Relaxed structures: I4/mmm Gd2BiO2(001) on Fm-3m NaCl(100)

5 cells of Gd2BiO2(001) on 5 of NaCl(100), with [210] along [01-3]; the film is strained by +1.1% and +1.1% in the plane and −0.5% along its normal. The learned potential PET-MAD placed the film on the substrate, for up to three pairs of terminations. DFT then relaxed up to 6 Å on each side of the interface, with the rest of the substrate held and the rest of the film rigid, and the same atoms of each slab alone.

The interface (10 Bi, 35 Cl, 20 Gd, 35 Na and 20 O atoms), relaxed in r2SCAN+rVV10:
120
Lattice="3.9255 7.8509 0 -7.8509 3.9255 0 0 0 44.8" pbc="T T F"
Cl -1.96 1.96 6.968
Cl -5.885 5.886 6.968
Cl -1.96 5.886 6.968
Cl 1.966 5.886 6.968
Cl -1.96 9.811 6.968
Na -7.848 3.925 7.074
Na -3.922 3.925 7.074
Na 0.003 3.924 7.074
Na -3.922 7.85 7.074
Na 0.003 7.85 7.074
Na -1.952 1.968 9.781
Cl -7.848 3.925 9.813
Cl -3.923 3.925 9.813
Cl 0.002 3.925 9.813
Na -5.877 5.893 9.781
Na -1.952 5.893 9.781
Na 1.974 5.893 9.781
Cl -3.923 7.85 9.813
Cl 0.003 7.85 9.813
Na -1.952 9.819 9.781
Na 0 0 12.58
Cl -1.963 1.963 12.58
Na -3.926 3.925 12.58
Na 0 3.925 12.58
Cl -5.888 5.888 12.58
Cl -1.963 5.888 12.58
Cl 1.963 5.888 12.58
Na -3.925 7.851 12.58
Na 0 7.851 12.58
Cl -1.963 9.814 12.58
Cl 0 0 15.355
Na -1.963 1.963 15.355
Cl -3.926 3.925 15.355
Cl 0 3.925 15.355
Na -5.888 5.888 15.355
Na -1.963 5.888 15.355
Na 1.963 5.888 15.355
Cl -3.925 7.851 15.355
Cl 0 7.851 15.355
Na -1.963 9.814 15.355
Na 0 0 18.131
Cl -1.963 1.963 18.131
Na -3.926 3.925 18.131
Na 0 3.925 18.131
Cl -5.888 5.888 18.131
Cl -1.963 5.888 18.131
Cl 1.963 5.888 18.131
Na -3.925 7.851 18.131
Na 0 7.851 18.131
Cl -1.963 9.814 18.131
Na -5.939 5.858 20.805
Na -1.969 1.922 20.891
Cl -0.02 3.894 20.946
Na -1.99 5.891 20.915
Na 1.95 5.899 20.93
Cl -0.038 7.844 20.901
Na -2 9.821 20.928
Cl -3.919 11.769 20.933
Cl -3.955 3.949 20.962
Cl -3.992 7.816 20.968
Cl -1.855 1.863 23.603
Cl 1.805 5.687 23.646
Cl -2.157 5.975 23.675
Na -0.039 7.851 23.695
Cl -1.94 9.932 23.708
Na -3.774 3.778 23.808
Na -0.282 4.049 23.784
Na -3.861 8.02 23.805
Na 3.603 7.578 24.364
Cl -5.2 6.437 25.94
Gd -0.586 2.47 27.809
Gd -6.122 3.29 27.822
Gd -2.958 5.632 27.785
Gd 0.252 7.981 27.842
Gd -5.259 8.772 27.8
O 0.992 3.667 28.78
O -1.764 4.058 28.802
O -4.505 4.47 28.8
O 1.403 6.399 28.832
O -1.355 6.8 28.776
O -4.083 7.225 28.838
O -0.966 9.559 28.775
O -2.136 1.319 28.854
O -7.247 4.851 28.853
O -3.704 9.943 28.859
Gd -3.335 2.9 30.014
Gd -0.188 5.226 29.999
Gd -5.672 6.043 30.026
Gd -2.511 8.374 30.031
Gd 2.961 7.585 30.05
Bi -0.577 2.491 32.119
Bi -6.073 3.277 32.119
Bi -2.932 5.632 32.119
Bi 0.208 7.987 32.119
Bi -5.288 8.772 32.119
Gd -3.331 2.882 34.311
Gd -0.19 5.238 34.311
Gd -5.686 6.023 34.311
Gd 2.95 7.593 34.311
Gd -2.546 8.378 34.311
O -2.15 1.31 35.377
O 0.99 3.666 35.377
O -1.757 4.059 35.376
O -4.506 4.451 35.377
O -7.252 4.844 35.376
O 1.384 6.414 35.376
O -1.365 6.806 35.377
O -4.112 7.199 35.376
O -0.972 9.555 35.376
O -3.72 9.947 35.377
Gd -0.581 2.486 36.458
Gd -6.077 3.271 36.458
Gd -2.936 5.626 36.458
Gd 0.204 7.981 36.458
Gd -5.291 8.766 36.458
Bi -3.329 2.892 38.913
Bi -0.189 5.247 38.913
Bi -5.685 6.032 38.913
Bi 2.951 7.603 38.913
Bi -2.545 8.388 38.913

The strained slab of I4/mmm Gd2BiO2(001) alone (10 Bi, 20 Gd and 20 O atoms), relaxed in r2SCAN+rVV10:
50
Lattice="3.9255 7.8509 0 -7.8509 3.9255 0 0 0 24" pbc="T T F"
Gd -0.752 2.446 6.415
Gd -6.247 3.232 6.415
Gd 2.389 4.802 6.415
Gd -3.107 5.587 6.415
Gd 0.034 7.942 6.415
O 0.426 0.876 7.398
O -2.322 1.269 7.398
O 0.819 3.624 7.398
O -1.929 4.017 7.398
O -4.677 4.409 7.398
O 1.211 6.372 7.398
O -1.537 6.765 7.398
O -4.285 7.157 7.398
O -1.144 9.512 7.398
O -3.892 9.905 7.398
Gd -3.499 2.839 8.625
Gd -0.359 5.194 8.625
Gd -5.855 5.98 8.625
Gd 2.781 7.55 8.625
Gd -2.714 8.335 8.625
Bi -0.753 2.447 10.688
Bi -6.249 3.232 10.688
Bi 2.387 4.802 10.688
Bi -3.108 5.587 10.688
Bi 0.032 7.942 10.688
Gd -3.507 2.838 12.88
Gd -0.366 5.193 12.88
Gd -5.862 5.978 12.88
Gd 2.774 7.549 12.88
Gd -2.721 8.334 12.88
O 0.423 0.874 13.944
O -2.326 1.266 13.945
O 0.814 3.621 13.945
O -1.932 4.014 13.944
O -4.681 4.406 13.945
O 1.208 6.37 13.944
O -1.541 6.762 13.945
O -4.288 7.155 13.944
O -1.147 9.51 13.944
O -3.896 9.902 13.945
Gd -0.757 2.441 15.027
Gd -6.252 3.226 15.027
Gd 2.384 4.796 15.027
Gd -3.112 5.581 15.027
Gd 0.028 7.937 15.027
Bi -3.505 2.848 17.481
Bi -0.365 5.203 17.481
Bi -5.861 5.988 17.481
Bi 2.775 7.558 17.481
Bi -2.72 8.343 17.481

The interface (10 Bi, 35 Cl, 20 Gd, 35 Na and 20 O atoms), relaxed in r2SCAN+rVV10:
120
Lattice="3.9255 7.8509 0 -7.8509 3.9255 0 0 0 44.8" pbc="T T F"
Cl -1.96 1.96 6.839
Cl -5.885 5.886 6.839
Cl -1.96 5.886 6.839
Cl 1.966 5.886 6.839
Cl -1.96 9.811 6.839
Na -7.848 3.925 6.945
Na -3.922 3.925 6.945
Na 0.003 3.924 6.945
Na -3.922 7.85 6.945
Na 0.003 7.85 6.945
Na -1.952 1.968 9.653
Cl -7.848 3.925 9.684
Cl -3.923 3.925 9.684
Cl 0.002 3.925 9.684
Na -5.877 5.893 9.653
Na -1.952 5.893 9.653
Na 1.974 5.893 9.653
Cl -3.923 7.85 9.684
Cl 0.003 7.85 9.684
Na -1.952 9.819 9.653
Na 0 0 12.451
Cl -1.963 1.963 12.451
Na -3.926 3.925 12.451
Na 0 3.925 12.451
Cl -5.888 5.888 12.451
Cl -1.963 5.888 12.451
Cl 1.963 5.888 12.451
Na -3.925 7.851 12.451
Na 0 7.851 12.451
Cl -1.963 9.814 12.451
Cl 0 0 15.227
Na -1.963 1.963 15.227
Cl -3.926 3.925 15.227
Cl 0 3.925 15.227
Na -5.888 5.888 15.227
Na -1.963 5.888 15.227
Na 1.963 5.888 15.227
Cl -3.925 7.851 15.227
Cl 0 7.851 15.227
Na -1.963 9.814 15.227
Na 0 0 18.003
Cl -1.963 1.963 18.003
Na -3.926 3.925 18.003
Na 0 3.925 18.003
Cl -5.888 5.888 18.003
Cl -1.963 5.888 18.003
Cl 1.963 5.888 18.003
Na -3.925 7.851 18.003
Na 0 7.851 18.003
Cl -1.963 9.814 18.003
Na -1.985 1.966 20.819
Cl -3.942 3.929 20.8
Cl -0.024 3.921 20.778
Na -5.907 5.889 20.788
Na -1.976 5.89 20.796
Na 1.942 5.884 20.778
Cl -3.937 7.851 20.76
Cl -0.011 7.855 20.793
Cl 3.908 7.851 20.77
Na -1.97 9.816 20.798
Na -0.051 3.951 23.535
Cl 1.954 5.855 23.54
Na -3.95 7.837 23.485
Na 3.89 7.838 23.497
Na -3.951 3.944 23.589
Cl -5.958 5.887 23.576
Cl -1.998 5.911 23.585
Na -0.008 7.834 23.573
Cl -1.973 9.814 23.602
Cl -1.989 1.97 23.657
Bi -5.313 7.095 26.949
Bi 2.725 7.808 26.917
Bi -3.167 9.316 26.966
Bi -3.731 4.461 27.097
Bi -0.049 6.453 27.106
Gd -0.753 3.668 29.377
Gd -6.23 4.33 29.419
Gd 0.018 8.995 29.409
Gd -3.115 6.696 29.532
Gd 2.382 5.903 29.57
O 0.419 2.025 30.442
O -2.312 2.396 30.433
O -5.078 2.752 30.518
O 0.784 4.723 30.613
O -1.913 5.126 30.603
O -4.7 5.502 30.618
O 1.203 7.515 30.628
O -1.523 7.896 30.594
O -3.874 11.036 30.608
O -4.288 8.254 30.667
Gd -1.129 0.874 31.622
Gd -3.499 3.908 31.633
Gd -0.363 6.322 31.717
Gd -5.893 7.062 31.693
Gd -2.7 9.465 31.706
Bi -0.757 3.562 33.878
Bi -6.252 4.348 33.878
Bi 2.384 5.918 33.878
Bi -3.112 6.703 33.878
Bi 0.029 9.058 33.878
Gd -1.146 0.813 35.906
Gd -3.502 3.954 35.906
Gd -0.361 6.309 35.906
Gd -5.857 7.094 35.906
Gd -2.717 9.449 35.906
O 0.428 1.994 37.125
O -2.322 2.384 37.125
O -5.068 2.779 37.125
O 0.819 4.74 37.125
O -1.927 5.134 37.125
O -4.677 5.525 37.125
O 1.213 7.489 37.125
O -1.536 7.88 37.125
O -4.283 8.274 37.125
O -3.892 11.02 37.125
Gd -0.751 3.563 38.044
Gd -6.247 4.348 38.044
Gd 2.389 5.918 38.044
Gd -3.106 6.704 38.044
Gd 0.034 9.059 38.044

The strained slab of I4/mmm Gd2BiO2(001) alone (10 Bi, 20 Gd and 20 O atoms), relaxed in r2SCAN+rVV10:
50
Lattice="3.9255 7.8509 0 -7.8509 3.9255 0 0 0 25.6" pbc="T T F"
Bi -5.375 7.092 7.242
Bi 2.614 7.812 7.186
Bi -3.253 9.336 7.249
Bi -3.765 4.521 7.363
Bi -0.143 6.439 7.438
Gd -0.762 3.683 9.675
Gd -6.248 4.349 9.71
Gd -0.004 9.005 9.702
Gd -3.131 6.726 9.816
Gd 2.363 5.917 9.858
O 0.402 2.037 10.734
O -2.332 2.412 10.718
O -5.097 2.772 10.8
O 0.766 4.738 10.911
O -1.934 5.147 10.884
O -4.717 5.518 10.898
O 1.18 7.529 10.914
O -1.54 7.916 10.892
O -3.895 11.055 10.891
O -4.307 8.27 10.956
Gd -1.151 0.888 11.91
Gd -3.516 3.927 11.917
Gd -0.385 6.337 12.009
Gd -5.907 7.075 11.984
Gd -2.719 9.486 11.992
Bi -0.77 3.571 14.157
Bi -6.265 4.356 14.157
Bi 2.371 5.926 14.157
Bi -3.125 6.712 14.157
Bi 0.016 9.067 14.157
Gd -1.159 0.822 16.185
Gd -3.515 3.962 16.185
Gd -0.374 6.318 16.185
Gd -5.87 7.103 16.185
Gd -2.73 9.458 16.185
O 0.415 2.002 17.404
O -2.335 2.393 17.404
O -5.081 2.787 17.404
O 0.806 4.748 17.404
O -1.94 5.143 17.404
O -4.69 5.534 17.404
O 1.2 7.498 17.404
O -1.549 7.889 17.404
O -4.296 8.283 17.404
O -3.905 11.029 17.404
Gd -0.764 3.572 18.323
Gd -6.26 4.357 18.323
Gd 2.376 5.927 18.323
Gd -3.119 6.712 18.323
Gd 0.021 9.068 18.323
